Relaxed structures from a DFT study of the gas-phase silylation MoF5 + Si2H6 → Mo(SiH3)F4 + SiH3F

They can include metastable forms and fragments. Learned potentials proposed many of the starting structures.

A free molecule (4 F, 3 H, 1 Mo and 1 Si atoms, doublet), relaxed in ωB97X-D3(BJ):
9
pbc="F F F"
Mo 0.804 0.642 0.501
F 0.099 1.372 1.994
F 1.235 -0.927 1.45
F 0.297 2.154 -0.494
F 2.325 0.503 -0.461
Si -0.967 -0.737 -0.618
H -1.845 -1.19 0.487
H -0.238 -1.871 -1.236
H -1.71 0.054 -1.624
